Relaxed structures: InAs0.125P0.875/In0.875Ga0.125As0.375P0.625 on InP(001)

Each layer is strained to the substrate's lattice, and an alloy is one quasirandom cell.

A superlattice of the two layers (As15Ga4In44P33), relaxed in r2SCAN:
96
Lattice="8.3226 0 0 0 8.3226 0 0 0 35.5937" pbc="T T T"
In 8.319 4.219 0.72
In 4.215 8.273 0.749
In 8.267 8.265 0.659
In 4.162 4.207 0.807
P 2.053 4.193 2.232
P 6.268 4.189 2.238
As 2.052 8.296 2.207
P 6.27 8.293 2.236
In 2.027 2.116 3.698
In 6.293 2.081 3.671
In 2.069 6.211 3.779
In 6.254 6.24 3.75
As 4.167 2.084 5.193
P 8.315 2.086 5.215
P 4.168 6.238 5.224
P 8.316 6.239 5.242
In 0 0.006 6.695
In 4.165 4.193 6.732
In 8.318 4.156 6.702
In 4.161 8.29 6.726
P 2.07 4.164 8.183
P 6.252 4.164 8.183
P 2.07 8.321 8.183
P 6.252 8.321 8.183
In 6.251 2.086 9.649
In 2.073 2.081 9.655
In 2.068 6.243 9.659
In 6.256 6.238 9.652
P 4.166 2.088 11.106
P 8.319 2.088 11.143
P 4.166 6.236 11.105
P 8.319 6.236 11.14
In 4.196 0.002 12.558
In -0.001 4.167 12.63
In 4.163 4.161 12.586
In 8.29 8.318 12.602
P 2.103 4.168 14.081
P 6.221 4.166 14.079
As 2.103 8.319 14.109
P 6.222 8.318 14.084
In 6.23 2.083 15.544
In 2.092 2.136 15.602
In 2.131 6.189 15.622
In 6.198 6.24 15.562
P 8.305 2.099 17.002
P 8.308 6.226 16.971
As 4.181 2.095 17.194
P 4.184 6.226 17.161
In 0 8.309 18.412
Ga 4.215 4.225 18.519
In 8.272 4.178 18.462
Ga 4.167 8.257 18.473
As 2.164 4.195 19.888
P 6.154 4.198 19.894
As 2.164 8.286 19.891
As 6.162 8.291 19.896
In 2.113 2.082 21.41
In 6.204 2.129 21.366
In 2.096 6.237 21.52
In 6.22 6.197 21.475
As 8.305 2.095 22.925
As 4.175 2.094 22.984
P 4.174 6.224 22.987
P 8.306 6.223 22.959
In 4.162 4.2 24.512
In 8.321 4.192 24.508
In 4.207 8.279 24.465
In 8.274 8.288 24.457
P 2.09 4.171 25.98
P 6.231 4.169 25.981
As 2.088 8.315 25.979
P 6.232 8.313 25.982
In 6.205 2.081 27.446
In 2.121 2.127 27.494
In 2.12 6.198 27.507
In 6.206 6.24 27.46
P 8.31 2.095 28.872
P 8.31 6.228 28.871
P 4.179 2.092 29.032
P 4.179 6.23 29.029
Ga 4.211 4.168 30.329
In 8.274 4.166 30.338
In 0.001 8.318 30.295
Ga 4.167 8.316 30.294
As 2.184 4.177 31.733
P 6.133 4.178 31.729
As 2.184 8.304 31.741
As 6.142 8.307 31.742
In 6.19 2.132 33.227
In 2.124 2.083 33.279
In 2.127 6.235 33.346
In 6.189 6.191 33.294
P 8.303 6.221 34.736
As 8.301 2.1 34.765
As 4.177 2.097 34.87
P 4.177 6.221 34.853
